Relaxed structures: Fm-3m Pt(110) on F-43m GaN(110)

4 cells of Pt(110) on 3 of GaN(110), with [1-10] along [1-1-2]; the film is strained by −1.1% and −1.1% in the plane and +1.9% along its normal. The learned potential PET-MAD placed the film on the substrate, for up to three pairs of terminations. DFT then relaxed up to 6 Å on each side of the interface, with the rest of the substrate held and the rest of the film rigid, and the same atoms of each slab alone.

The strained slab of Fm-3m Pt(110) alone (Pt36), relaxed in r2SCAN+rVV10:
36
Lattice="3.1795 4.4965 0 -6.359 4.4965 0 0 0 25.6" pbc="T T F"
Pt -0.599 2.999 7.302
Pt -3.777 5.246 7.302
Pt 0.99 5.247 7.302
Pt -2.187 7.494 7.302
Pt 0.195 0.75 8.526
Pt -2.984 2.998 8.531
Pt 1.785 2.998 8.525
Pt -1.395 5.246 8.531
Pt -0.601 2.996 10.018
Pt -3.782 5.246 10.018
Pt 0.988 5.245 10.018
Pt -2.192 7.494 10.018
Pt 0.192 0.749 11.403
Pt -2.987 2.997 11.404
Pt 1.782 2.997 11.403
Pt -1.398 5.245 11.404
Pt -0.603 2.998 12.807
Pt -3.782 5.246 12.807
Pt 0.987 5.246 12.807
Pt -2.193 7.494 12.807
Pt 0.192 0.75 14.197
Pt -2.988 2.998 14.197
Pt 1.782 2.998 14.197
Pt -1.398 5.246 14.197
Pt -0.602 2.998 15.613
Pt -3.782 5.246 15.613
Pt 0.988 5.246 15.613
Pt -2.192 7.495 15.613
Pt 0.196 0.747 17.114
Pt -2.984 2.995 17.114
Pt 1.785 2.995 17.114
Pt -1.394 5.244 17.114
Pt -0.597 2.997 18.335
Pt -3.777 5.245 18.335
Pt 0.992 5.245 18.335
Pt -2.187 7.493 18.335
